Relaxed structures from a DFT study of the reaction Si-O + HF → Si-F + H-O of one molecule with one Si-O bond in amorphous SiO2 of ordinary density, built by bond switching

They can include metastable forms, forms that only their symmetry keeps from distorting, and reference structures, such as a clean host or a free molecule. Many lattices were held, and may come from another functional. Learned potentials proposed many of the starting structures, and made any amorphous part.

A cell of the film with the gas or its products, at a minimum along the reaction's path (1 F, 1 H, 72 O and 36 Si atoms), relaxed in r2SCAN+rVV10:
110
Lattice="11.4902 0.0023 0.0494 0.0017 11.7105 0.0344 0.0495 0.0341 11.5699" pbc="T T T"
O 4.919 4.207 0.227
O 2.535 5.84 0.193
Si 6.03 7.643 0.235
O 0.701 7.67 0.246
Si 1.229 2.072 0.348
Si 4.293 2.704 0.376
O 2.706 2.706 0.621
O 1.288 0.518 0.821
Si 8.116 4.213 1.134
O 0.166 2.987 1.17
Si 1.51 6.608 1.195
O 5.061 6.716 1.169
O 7.065 8.414 1.16
Si 6.765 1.545 1.457
O 9.594 4.695 1.54
Si 5.313 5.148 1.493
O 5.205 2.05 1.582
O 7.899 2.686 1.568
O 6.901 5.047 1.834
O 0.562 5.507 1.909
O 9.292 9.205 2.04
Si 11.055 4.238 2.076
O 2.383 7.443 2.294
Si 1.234 11.513 2.301
Si 7.82 8.723 2.532
O 2.162 10.176 2.457
H 4.54 7.66 2.587
O 11.182 11.046 2.576
O 7.092 0.582 2.681
O 4.33 4.717 2.671
O 0.196 8.474 2.835
Si 10.548 9.598 2.954
Si 1.778 8.72 3.108
O 1.696 0.953 3.294
F 4.673 8.256 3.314
O 7.128 9.861 3.419
O 7.855 7.422 3.492
O 10.842 3.803 3.627
Si 7.152 11.346 4.013
O 3.379 2.796 4.215
Si 4.161 4.203 4.183
O 10.064 9.636 4.485
Si 2.431 1.555 4.593
O 8.322 3.76 4.56
O 1.987 8.755 4.703
O 5.647 4.036 4.786
Si 9.897 3.615 4.935
O 3.267 5.345 4.876
O 5.835 11.569 4.91
O 8.485 11.621 4.915
Si 8.189 7.172 5.049
O 9.795 6.903 5.089
O 3.286 0.378 5.268
Si 7.083 4.326 5.456
Si 9.797 10.84 5.508
O 1.289 2.051 5.625
O 10.117 2.195 5.636
O 7.331 5.917 5.609
O 0.855 6.247 5.666
O 4.168 9.628 5.738
O 11.173 11.664 5.717
Si 4.535 11.206 5.778
O 7.802 8.414 6.014
O 10.334 4.629 6.119
Si 2.38 5.895 6.098
Si 10.79 6.172 6.131
Si 2.813 8.816 6.096
Si 11.396 1.45 6.258
O 3.062 7.287 6.595
O 7.095 3.585 6.896
O 9.542 10.171 6.951
O 2.364 4.716 7.201
Si 8.246 9.285 7.305
O 2.011 9.583 7.298
O 4.803 11.523 7.347
O 10.553 6.817 7.593
O 4.602 3.354 7.692
O 7.127 10.374 7.65
O 11.43 1.532 7.879
Si 6.145 3.375 8.183
Si 3.105 3.684 8.204
O 2.39 2.253 8.313
Si 5.687 10.573 8.31
O 5.088 9.073 8.494
O 8.582 8.341 8.561
Si 9.498 7.032 8.798
Si 1.159 1.392 8.903
O 8.528 5.762 8.931
Si 1.717 9.942 8.861
O 6.619 2.026 8.966
O 1.517 11.528 9.039
O 6.23 4.641 9.182
O 0.461 9.093 9.454
O 3.059 4.452 9.634
O 1.36 6.565 9.552
O 3.925 6.961 9.68
O 5.769 11.329 9.725
Si 4.248 8.546 9.769
O 2.931 9.467 9.834
Si 7.383 5.392 10.003
Si 2.747 5.946 10.148
Si 6.023 1.126 10.184
O 10.326 7.191 10.172
Si 0.368 7.671 10.24
O 0.827 2.032 10.358
O 4.632 1.865 10.611
O 6.822 6.729 10.726
O 8.012 4.397 11.103
O 5.135 8.768 11.1
O 6.951 0.991 11.511

A cell of the film after the reaction (1 F, 1 H, 72 O and 36 Si atoms), relaxed in r2SCAN+rVV10:
110
Lattice="11.4902 0.0023 0.0494 0.0017 11.7105 0.0344 0.0495 0.0341 11.5699" pbc="T T T"
O 4.871 4.23 0.248
O 2.38 5.841 0.186
Si 6.076 7.638 0.239
O 0.626 7.746 0.237
Si 1.177 2.152 0.364
Si 4.268 2.717 0.404
O 2.681 2.718 0.644
O 1.148 0.607 0.838
O 7.251 8.281 1.097
O 0.153 3.119 1.171
Si 8.082 4.22 1.151
Si 1.381 6.67 1.179
O 5.04 6.751 1.165
Si 6.748 1.551 1.485
Si 5.285 5.176 1.503
O 5.192 2.076 1.609
O 7.88 2.697 1.602
O 9.54 4.745 1.574
O 6.867 5.061 1.84
H 3.5 7.233 1.909
O 0.471 5.628 1.991
Si 11.006 4.314 2.114
O 2.551 7.413 2.142
O 9.583 8.807 2.105
Si 1.204 11.55 2.291
O 2.267 10.338 2.379
Si 8.021 8.564 2.473
O 11.217 10.911 2.575
O 7.085 0.585 2.702
O 4.294 4.78 2.687
O 0.629 8.435 2.806
Si 10.821 9.378 2.981
Si 2.253 8.891 3.181
O 7.371 9.824 3.209
O 1.615 0.994 3.317
F 3.897 8.81 3.32
O 7.805 7.323 3.489
O 10.83 3.841 3.65
Si 7.288 11.244 3.937
O 3.324 2.844 4.204
Si 4.146 4.226 4.193
O 10.295 9.466 4.507
Si 2.474 1.524 4.572
O 8.333 3.7 4.603
O 5.644 3.996 4.753
O 1.938 8.957 4.809
O 8.648 11.49 4.803
O 3.308 5.396 4.918
O 6 11.328 4.895
Si 9.915 3.573 4.965
Si 8.152 7.107 5.046
O 3.469 0.363 5.076
O 9.753 6.819 5.084
Si 7.069 4.271 5.458
Si 9.922 10.7 5.466
O 10.216 2.134 5.587
O 7.299 5.864 5.635
O 0.832 6.229 5.621
O 1.403 1.918 5.719
Si 4.639 11.161 5.728
O 11.246 11.577 5.763
O 4.207 9.607 5.853
O 7.763 8.392 5.953
Si 2.354 5.929 6.103
Si 10.779 6.129 6.125
O 10.343 4.577 6.162
Si 2.791 8.891 6.181
Si 11.455 1.374 6.275
O 2.976 7.333 6.633
O 7.06 3.528 6.893
O 9.548 10.076 6.905
O 2.323 4.741 7.196
Si 8.22 9.243 7.259
O 4.882 11.587 7.284
O 2.062 9.672 7.418
O 10.55 6.792 7.58
O 4.568 3.38 7.694
O 7.129 10.339 7.658
O 11.427 1.51 7.896
Si 6.111 3.367 8.185
Si 3.078 3.735 8.212
Si 5.686 10.606 8.293
O 2.364 2.312 8.364
O 8.519 8.267 8.499
O 5.026 9.136 8.533
Si 9.481 7.003 8.774
Si 1.136 1.451 8.948
O 6.592 2.039 8.99
O 8.553 5.708 8.956
Si 1.74 10.025 8.968
O 6.218 4.643 9.164
O 1.547 11.608 9.16
O 1.34 6.664 9.528
O 0.444 9.193 9.493
O 3.047 4.538 9.622
O 5.753 11.356 9.714
O 3.899 7.041 9.792
Si 4.252 8.624 9.854
Si 7.373 5.368 10.001
O 2.925 9.532 9.975
O 10.299 7.247 10.14
Si 5.999 1.14 10.207
Si 2.699 6.013 10.156
Si 0.329 7.75 10.219
O 0.77 2.137 10.375
O 4.61 1.878 10.639
O 6.783 6.7 10.698
O 7.976 4.376 11.12
O 5.215 8.819 11.142
O 6.926 1.001 11.535

A cell of the film with the gas or its products, at a minimum along the reaction's path (1 F, 1 H, 72 O and 36 Si atoms), relaxed in r2SCAN+rVV10:
110
Lattice="11.4902 0.0023 0.0494 0.0017 11.7105 0.0344 0.0495 0.0341 11.5699" pbc="T T T"
O 4.922 4.167 0.245
O 2.55 5.812 0.216
Si 6.028 7.609 0.257
O 0.732 7.656 0.262
Si 1.24 2.059 0.368
Si 4.313 2.662 0.414
O 2.722 2.659 0.664
O 1.258 0.498 0.839
O 0.18 2.979 1.188
Si 8.119 4.175 1.16
Si 1.534 6.587 1.215
O 5.071 6.668 1.154
O 7.056 8.388 1.189
Si 6.785 1.497 1.475
Si 5.314 5.122 1.508
O 5.239 2.031 1.617
O 7.924 2.639 1.574
O 9.596 4.67 1.569
O 6.901 4.994 1.868
O 0.57 5.498 1.929
F 4.65 10.802 1.979
Si 11.062 4.226 2.098
O 9.252 9.229 2.087
H 3.76 10.483 2.072
O 2.388 7.437 2.327
Si 1.2 11.514 2.321
O 2.143 10.154 2.452
Si 7.79 8.702 2.564
O 11.167 11.031 2.624
O 7.147 0.536 2.693
O 4.329 4.674 2.683
O 0.162 8.46 2.829
Si 10.518 9.587 2.993
Si 1.732 8.685 3.12
O 1.698 0.93 3.313
O 7.855 7.396 3.518
O 7.071 9.804 3.481
O 10.858 3.785 3.651
Si 7.144 11.311 4.029
O 3.384 2.769 4.244
Si 4.172 4.175 4.196
O 10.084 9.594 4.535
Si 2.435 1.532 4.616
O 8.334 3.738 4.583
O 1.978 8.753 4.705
O 5.655 4.007 4.807
O 3.281 5.32 4.895
O 5.843 11.578 4.937
O 8.485 11.565 4.934
Si 9.909 3.591 4.956
O 9.805 6.858 5.1
Si 8.201 7.135 5.072
O 3.278 0.339 5.276
Si 7.09 4.294 5.479
Si 9.797 10.808 5.547
O 1.29 2.022 5.645
O 7.335 5.887 5.633
O 10.121 2.166 5.651
O 0.864 6.222 5.682
O 4.174 9.595 5.689
O 11.173 11.635 5.747
Si 4.538 11.18 5.778
O 7.824 8.377 6.041
O 10.351 4.595 6.148
Si 2.39 5.87 6.112
Si 2.815 8.805 6.1
Si 10.799 6.141 6.154
Si 11.397 1.424 6.282
O 3.064 7.275 6.589
O 7.104 3.553 6.919
O 9.546 10.147 6.992
O 2.379 4.703 7.225
Si 8.251 9.253 7.334
O 2.033 9.58 7.304
O 4.783 11.467 7.354
O 10.559 6.8 7.608
O 4.613 3.338 7.715
O 7.125 10.341 7.658
O 11.437 1.51 7.903
Si 6.156 3.35 8.212
Si 3.117 3.662 8.224
O 2.399 2.23 8.318
Si 5.685 10.535 8.32
O 5.092 9.03 8.492
O 8.586 8.312 8.591
Si 9.51 7.007 8.824
Si 1.172 1.373 8.92
Si 1.736 9.922 8.874
O 6.614 1.996 8.993
O 8.553 5.728 8.956
O 1.529 11.508 9.059
O 6.249 4.621 9.203
O 0.482 9.065 9.459
O 1.371 6.532 9.574
O 3.061 4.417 9.66
O 3.931 6.926 9.686
O 5.764 11.294 9.73
Si 4.263 8.51 9.778
O 2.948 9.44 9.841
Si 7.4 5.375 10.029
Si 6.022 1.085 10.209
Si 2.76 5.914 10.171
O 10.345 7.174 10.193
Si 0.388 7.648 10.257
O 0.85 2.018 10.375
O 4.632 1.818 10.647
O 6.856 6.725 10.735
O 8.021 4.377 11.131
O 5.148 8.736 11.101
O 6.96 0.946 11.526

A cell of the film with the gas or its products, at a minimum along the reaction's path (1 F, 1 H, 72 O and 36 Si atoms), relaxed in r2SCAN+rVV10:
110
Lattice="11.4902 0.0023 0.0494 0.0017 11.7105 0.0344 0.0495 0.0341 11.5699" pbc="T T T"
O 4.915 4.159 0.271
O 2.54 5.809 0.254
O 0.722 7.649 0.298
Si 6.028 7.588 0.284
Si 1.23 2.046 0.395
Si 4.301 2.653 0.428
H 4.921 10.164 0.471
O 2.712 2.657 0.674
O 1.259 0.49 0.863
F 4.833 10.921 1.041
O 0.172 2.974 1.212
Si 8.109 4.181 1.194
O 5.058 6.659 1.166
O 7.041 8.389 1.21
Si 1.524 6.585 1.258
Si 6.776 1.497 1.483
Si 5.3 5.112 1.534
O 5.227 2.019 1.63
O 7.906 2.647 1.61
O 9.588 4.668 1.602
O 6.889 5.005 1.895
O 0.561 5.49 1.962
Si 11.055 4.217 2.126
O 9.247 9.238 2.089
Si 1.218 11.497 2.346
O 2.376 7.432 2.367
O 2.125 10.15 2.515
Si 7.794 8.709 2.58
O 11.162 11.04 2.632
O 7.128 0.53 2.702
O 4.315 4.672 2.71
O 0.149 8.453 2.859
Si 10.519 9.596 2.997
Si 1.725 8.696 3.151
O 1.686 0.939 3.333
O 7.86 7.405 3.534
O 7.048 9.807 3.481
O 10.851 3.775 3.679
Si 7.127 11.312 4.044
Si 4.162 4.169 4.224
O 3.38 2.763 4.276
O 10.052 9.605 4.533
Si 2.42 1.528 4.638
O 8.326 3.736 4.6
O 1.952 8.726 4.746
O 5.65 4.005 4.823
O 3.279 5.315 4.929
O 5.811 11.565 4.936
Si 9.899 3.587 4.981
O 8.458 11.568 4.958
O 9.801 6.869 5.129
Si 8.197 7.142 5.09
O 3.257 0.337 5.317
Si 7.084 4.298 5.492
O 7.328 5.892 5.64
Si 9.784 10.812 5.553
O 1.278 2.026 5.67
O 10.106 2.168 5.688
O 0.858 6.212 5.7
O 4.156 9.585 5.721
Si 4.518 11.171 5.801
O 11.159 11.639 5.755
Si 2.381 5.865 6.141
O 7.81 8.38 6.06
Si 2.796 8.793 6.128
O 10.333 4.6 6.169
Si 10.795 6.141 6.174
Si 11.387 1.422 6.305
O 3.054 7.267 6.631
O 7.097 3.565 6.936
O 9.547 10.144 6.999
O 2.36 4.7 7.256
Si 8.254 9.254 7.35
O 2.026 9.572 7.34
O 4.785 11.454 7.376
O 10.565 6.796 7.633
O 4.603 3.348 7.733
O 7.133 10.345 7.682
O 11.432 1.498 7.926
Si 6.147 3.351 8.224
Si 3.107 3.665 8.252
Si 5.694 10.535 8.343
O 2.392 2.234 8.351
O 5.117 9.023 8.537
O 8.592 8.313 8.607
Si 9.514 7.007 8.844
Si 1.164 1.373 8.948
Si 1.733 9.927 8.906
O 6.604 1.987 8.987
O 8.55 5.732 8.979
O 1.535 11.51 9.087
O 6.247 4.614 9.227
O 0.486 9.073 9.505
O 1.383 6.548 9.604
O 3.062 4.425 9.686
O 3.946 6.928 9.749
Si 4.26 8.51 9.801
O 5.77 11.292 9.758
O 2.959 9.45 9.867
Si 7.395 5.374 10.048
Si 6.023 1.094 10.222
Si 2.758 5.914 10.213
O 10.346 7.174 10.215
Si 0.388 7.651 10.293
O 0.833 2.014 10.401
O 4.633 1.829 10.65
O 6.838 6.737 10.734
O 8.012 4.395 11.164
O 5.138 8.758 11.154
O 6.985 0.988 11.522

A cell of the film after the reaction (1 F, 1 H, 72 O and 36 Si atoms), relaxed in r2SCAN+rVV10:
110
Lattice="11.4902 0.0023 0.0494 0.0017 11.7105 0.0344 0.0495 0.0341 11.5699" pbc="T T T"
Si 0.989 2.52 0.245
O 4.785 4.213 0.293
O 2.429 5.75 0.332
Si 6.115 7.593 0.266
O 0.85 7.782 0.329
Si 4.187 2.697 0.409
O 2.582 2.658 0.607
O 0.145 3.83 0.679
O 1.826 11.046 1.002
O 5.055 6.735 1.142
O 7.31 8.189 1.135
O 0.318 1.409 1.177
Si 7.965 4.226 1.235
Si 1.513 6.662 1.327
H 2.599 10.56 1.31
Si 6.688 1.552 1.512
Si 5.18 5.182 1.543
O 5.113 2.04 1.611
O 9.376 4.898 1.617
O 7.823 2.692 1.69
O 6.748 5.021 1.943
Si 0.926 0.192 2.007
Si 10.913 4.563 1.988
O 9.636 8.893 2.023
O 0.321 5.893 2.113
O 2.501 7.238 2.495
Si 8.108 8.545 2.468
O 11.066 11.147 2.584
O 7 0.554 2.718
O 4.208 4.76 2.737
O 0.677 8.873 2.774
Si 10.759 9.607 2.936
F 3.206 9.656 2.949
O 1.827 0.743 3.232
O 7.435 9.805 3.189
O 10.831 3.774 3.416
Si 2.122 8.55 3.354
O 8.012 7.33 3.53
Si 7.293 11.213 3.932
O 3.453 2.685 4.164
Si 4.19 4.119 4.211
Si 2.58 1.374 4.506
O 8.381 3.638 4.54
O 10.232 9.514 4.453
O 5.718 3.943 4.706
Si 9.984 3.525 4.791
O 8.625 11.518 4.826
O 2.022 8.563 4.948
O 6.021 11.179 4.907
O 3.51 0.216 5.122
O 3.362 5.2 5.07
Si 8.242 7.104 5.108
O 9.844 6.913 5.306
O 10.33 2.095 5.415
Si 7.138 4.222 5.416
Si 9.894 10.71 5.478
O 1.478 1.822 5.599
O 7.398 5.812 5.597
O 0.921 6.168 5.692
Si 4.676 11.003 5.748
O 4.245 9.434 5.813
O 11.254 11.528 5.765
O 10.422 4.519 5.989
O 7.734 8.359 6.008
Si 0.034 1.342 6.135
Si 2.408 5.788 6.219
Si 10.869 6.047 6.202
Si 2.898 8.686 6.317
O 3.103 7.148 6.803
O 7.099 3.493 6.864
O 9.557 10.04 6.899
O 2.258 4.624 7.319
Si 8.284 9.153 7.318
O 4.943 11.418 7.293
O 2.163 9.546 7.482
O 4.6 3.407 7.7
O 10.717 6.513 7.74
O 11.513 1.532 7.799
O 7.217 10.217 7.852
Si 6.152 3.372 8.167
Si 3.12 3.668 8.293
O 2.482 2.202 8.398
Si 5.737 10.513 8.374
O 8.71 8.126 8.473
O 5.051 9.05 8.591
Si 1.173 1.409 8.898
Si 9.634 6.872 8.887
O 6.581 2.039 8.997
Si 1.794 9.969 9.019
O 6.278 4.669 9.115
O 8.681 5.606 9.117
O 1.523 11.55 9.121
O 0.515 9.12 9.543
O 3.087 4.467 9.713
O 1.409 6.59 9.653
O 5.735 11.354 9.744
O 3.937 6.994 9.94
Si 4.292 8.577 9.941
Si 7.394 5.338 10.047
O 2.988 9.526 10.035
Si 5.976 1.151 10.218
O 0.747 2.144 10.277
Si 2.754 5.937 10.297
O 10.406 7.205 10.267
Si 0.441 7.711 10.344
O 4.578 1.883 10.637
O 6.83 6.709 10.68
O 7.829 4.305 11.203
O 5.294 8.826 11.188
O 6.896 1.029 11.554

A cell of the film with the gas or its products, at a minimum along the reaction's path (1 F, 1 H, 72 O and 36 Si atoms), relaxed in r2SCAN+rVV10:
110
Lattice="11.4902 0.0023 0.0494 0.0017 11.7105 0.0344 0.0495 0.0341 11.5699" pbc="T T T"
O 4.94 4.1 0.229
O 2.559 5.806 0.179
Si 6.051 7.576 0.21
O 0.768 7.681 0.216
Si 1.239 2.039 0.343
Si 4.306 2.608 0.407
O 2.721 2.634 0.667
O 1.241 0.481 0.807
O 0.18 2.98 1.14
Si 8.112 4.145 1.118
O 5.077 6.624 1.075
Si 1.55 6.602 1.173
O 7.063 8.343 1.171
Si 6.796 1.463 1.445
O 9.591 4.653 1.493
Si 5.321 5.089 1.47
O 5.231 1.948 1.603
O 7.917 2.616 1.569
O 6.909 4.976 1.833
O 0.559 5.516 1.854
Si 11.066 4.239 2.027
O 9.263 9.17 2.09
O 2.409 7.429 2.292
Si 1.207 11.481 2.288
O 2.143 10.149 2.44
Si 7.799 8.644 2.548
O 7.156 0.463 2.634
O 11.161 11.006 2.586
O 4.351 4.655 2.661
O 0.185 8.431 2.811
Si 10.54 9.557 2.977
Si 1.76 8.689 3.084
O 1.68 0.925 3.273
O 7.056 9.754 3.444
O 7.833 7.334 3.5
O 10.872 3.832 3.589
Si 7.169 11.262 3.993
O 3.397 2.737 4.203
Si 4.184 4.141 4.17
O 8.357 3.698 4.543
O 10.116 9.573 4.522
Si 2.441 1.498 4.571
O 2.008 8.728 4.675
O 5.671 3.956 4.78
Si 9.945 3.592 4.892
O 3.304 5.284 4.881
O 8.502 11.516 4.893
O 5.855 11.554 4.876
O 9.802 6.83 5.068
Si 8.195 7.083 5.052
O 3.295 0.298 5.206
Si 7.111 4.236 5.439
O 10.184 2.158 5.546
Si 9.809 10.771 5.549
O 1.323 1.98 5.628
O 7.352 5.823 5.635
O 0.872 6.21 5.626
O 4.21 9.565 5.663
Si 4.556 11.155 5.731
O 11.172 11.608 5.777
O 7.799 8.322 6.007
O 10.362 4.577 6.11
Si 2.393 5.855 6.075
Si 10.813 6.125 6.115
Si 2.841 8.785 6.066
Si 11.413 1.409 6.261
O 3.075 7.252 6.56
O 7.134 3.443 6.876
O 9.56 10.047 6.963
H 8.281 1.801 7.19
O 2.342 4.694 7.195
Si 8.246 9.192 7.3
O 2.077 9.572 7.274
O 4.811 11.468 7.302
F 8.683 1.006 7.489
O 4.612 3.386 7.637
O 10.581 6.779 7.573
O 7.124 10.285 7.602
O 11.471 1.555 7.874
Si 6.136 3.365 8.169
Si 3.114 3.671 8.183
O 2.446 2.221 8.299
Si 5.699 10.522 8.268
O 5.082 9.03 8.457
O 8.561 8.239 8.555
Si 9.537 6.975 8.796
Si 1.761 9.926 8.838
Si 1.198 1.379 8.886
O 6.561 2.033 8.989
O 8.626 5.664 8.955
O 1.548 11.511 9.009
O 6.269 4.667 9.106
O 0.502 9.07 9.408
O 1.387 6.536 9.534
O 3.086 4.424 9.619
O 3.946 6.931 9.663
O 5.794 11.286 9.676
Si 4.273 8.515 9.755
O 2.963 9.449 9.827
Si 7.427 5.35 9.988
Si 2.772 5.917 10.136
Si 6.013 1.071 10.18
O 10.369 7.185 10.159
Si 0.413 7.661 10.215
O 0.879 2.018 10.343
O 4.606 1.751 10.645
O 6.904 6.706 10.695
O 7.972 4.307 11.088
O 5.189 8.727 11.064
O 6.965 0.936 11.488

A cell of the film with the gas or its products, at a minimum along the reaction's path (1 F, 1 H, 72 O and 36 Si atoms), relaxed in r2SCAN+rVV10:
110
Lattice="11.4902 0.0023 0.0494 0.0017 11.7105 0.0344 0.0495 0.0341 11.5699" pbc="T T T"
O 4.938 4.126 0.208
O 2.541 5.79 0.176
O 0.726 7.635 0.219
Si 6.023 7.585 0.209
Si 1.234 2.034 0.332
Si 4.312 2.627 0.356
O 2.722 2.638 0.596
O 1.266 0.482 0.81
O 0.182 2.965 1.148
Si 8.112 4.164 1.124
O 5.061 6.639 1.095
O 7.046 8.364 1.147
Si 1.53 6.573 1.18
Si 6.782 1.48 1.429
O 9.592 4.649 1.533
Si 5.309 5.098 1.463
O 5.215 1.966 1.567
O 7.902 2.633 1.553
O 6.897 4.989 1.83
O 0.565 5.481 1.894
O 9.247 9.225 2.037
Si 11.061 4.208 2.06
O 2.386 7.423 2.284
Si 1.214 11.489 2.293
O 2.139 10.15 2.449
Si 7.793 8.684 2.513
O 7.12 0.504 2.644
O 4.323 4.646 2.636
O 11.162 11.027 2.581
O 0.163 8.444 2.776
Si 10.525 9.577 2.934
Si 1.738 8.685 3.071
O 1.677 0.931 3.285
O 7.042 9.784 3.416
O 7.864 7.382 3.469
O 10.855 3.761 3.613
Si 7.137 11.285 3.987
O 3.365 2.764 4.22
Si 4.164 4.163 4.154
O 8.331 3.722 4.542
O 10.08 9.57 4.478
Si 2.422 1.52 4.585
O 1.966 8.711 4.666
O 5.65 3.989 4.757
Si 9.904 3.575 4.917
O 3.287 5.319 4.851
O 8.478 11.537 4.885
O 5.825 11.55 4.881
Si 8.205 7.118 5.023
O 9.806 6.83 5.052
O 3.273 0.333 5.246
Si 7.083 4.282 5.43
Si 9.794 10.776 5.492
O 1.284 2 5.634
O 10.108 2.15 5.623
O 7.328 5.875 5.579
O 0.862 6.201 5.639
O 4.161 9.579 5.65
Si 4.528 11.162 5.744
O 11.163 11.616 5.701
O 7.833 8.36 5.99
O 10.351 4.575 6.111
Si 2.39 5.859 6.069
Si 10.8 6.122 6.111
Si 2.802 8.784 6.054
Si 11.384 1.4 6.236
O 3.06 7.26 6.56
O 7.094 3.547 6.872
O 9.554 10.121 6.94
O 2.376 4.686 7.176
Si 8.254 9.236 7.288
O 2.021 9.564 7.257
O 4.784 11.448 7.317
O 10.555 6.783 7.563
O 7.12 10.321 7.582
O 4.603 3.314 7.675
O 11.393 1.466 7.88
Si 6.149 3.339 8.165
Si 3.108 3.649 8.18
O 2.365 2.226 8.265
Si 5.697 10.517 8.275
O 8.578 8.29 8.544
O 5.103 9.012 8.457
H 9.908 0.872 8.767
Si 9.506 6.989 8.78
Si 1.733 9.901 8.828
Si 1.169 1.35 8.889
O 6.619 1.99 8.937
O 8.554 5.705 8.914
O 1.527 11.49 9.005
O 6.241 4.61 9.157
F 9.282 0.484 9.355
O 0.482 9.047 9.418
O 1.366 6.515 9.531
O 3.057 4.403 9.615
O 3.926 6.913 9.651
Si 4.263 8.496 9.737
O 5.794 11.276 9.683
O 2.953 9.431 9.79
Si 7.397 5.355 9.985
Si 2.753 5.899 10.132
O 10.34 7.158 10.148
Si 6.055 1.069 10.153
Si 0.383 7.63 10.216
O 0.835 1.991 10.337
O 4.65 1.788 10.589
O 6.856 6.709 10.685
O 8.012 4.359 11.093
O 5.145 8.723 11.065
O 6.97 0.934 11.485

A cell of the film after the reaction (1 F, 1 H, 72 O and 36 Si atoms), relaxed in r2SCAN+rVV10:
110
Lattice="11.4902 0.0023 0.0494 0.0017 11.7105 0.0344 0.0495 0.0341 11.5699" pbc="T T T"
Si 4.28 2.774 0.186
O 4.885 4.284 0.17
Si 6.312 7.561 0.174
O 2.565 6.028 0.343
Si 1.295 2.008 0.433
O 0.588 7.72 0.448
O 2.716 2.772 0.536
O 1.497 0.497 0.997
Si 6.632 1.312 1.088
O 5.302 6.709 1.12
O 7.372 8.343 1.078
O 5.162 1.994 1.309
O 0.199 2.833 1.278
Si 8.017 3.855 1.256
Si 1.398 6.608 1.329
Si 5.325 5.137 1.488
O 7.799 2.295 1.633
O 9.504 4.36 1.605
O 0.432 5.406 1.813
O 6.853 4.764 1.946
O 6.598 11.635 1.901
Si 11.022 4.088 2.098
O 9.113 9.834 2.216
Si 7.875 8.824 2.509
Si 1.347 11.537 2.493
O 4.259 4.767 2.636
O 2.005 7.384 2.626
O 2.038 10.069 2.637
O 11.242 11.371 2.824
O 11.309 8.751 3.102
Si 10.368 10.062 3.185
Si 1.412 8.722 3.329
O 8.31 7.571 3.431
O 6.764 9.59 3.395
Si 6.532 11.189 3.445
O 2.001 0.823 3.528
O 10.932 3.718 3.669
O 5.069 11.395 4.099
O 7.634 0.379 4.156
Si 4.219 4.228 4.156
O 3.464 2.816 4.306
O 8.398 3.615 4.491
O 5.747 4.03 4.608
O 9.816 10.185 4.695
Si 2.577 1.583 4.816
Si 9.952 3.457 4.925
O 1.572 8.779 4.94
O 3.419 5.347 4.986
Si 8.35 7.236 5.005
H 7.792 0.365 5.11
Si 7.17 4.35 5.265
O 7.437 5.941 5.294
O 9.909 6.975 5.362
O 0.881 6.06 5.531
O 10.24 2.024 5.603
Si 4.479 11.106 5.565
O 1.342 2.11 5.714
O 3.851 9.63 5.678
O 3.387 0.562 5.782
O 7.818 8.447 5.962
O 10.294 4.509 6.101
Si 2.386 5.856 6.101
Si 10.884 6.002 6.196
Si 2.574 8.816 6.218
Si 10.077 10.728 6.168
O 11.457 11.545 6.267
Si 11.512 1.461 6.419
F 8.869 11.72 6.54
O 2.93 7.29 6.626
O 5.648 11.151 6.685
O 7.118 3.775 6.767
O 9.905 9.526 7.227
O 2.271 4.758 7.271
Si 8.412 8.878 7.415
O 1.95 9.539 7.523
O 4.599 3.669 7.682
O 10.867 6.412 7.76
O 11.512 1.715 8.018
Si 6.174 3.557 8.042
O 7.488 9.977 8.138
Si 5.944 10.425 8.099
Si 3.111 3.838 8.296
O 8.534 7.562 8.311
O 5.07 9.067 8.324
O 2.483 2.371 8.458
O 6.551 2.098 8.631
Si 9.731 6.645 8.885
Si 1.259 1.473 9.001
O 6.451 4.717 9.119
Si 1.847 10.029 9.068
O 1.704 11.63 9.076
O 5.57 11.46 9.281
O 9.023 5.281 9.351
O 3.02 4.606 9.725
O 1.431 6.795 9.718
Si 4.426 8.586 9.737
Si 5.91 1.217 9.82
O 4.012 7.02 9.755
O 0.584 9.331 9.809
O 3.137 9.548 9.944
Si 7.61 5.159 10.134
O 10.382 7.371 10.162
O 4.588 2.025 10.349
Si 2.788 6.101 10.288
Si 0.394 7.843 10.419
O 0.831 1.955 10.476
O 7.176 6.569 10.794
O 5.532 8.714 10.913
O 6.907 1.06 11.079
O 7.835 4.007 11.231
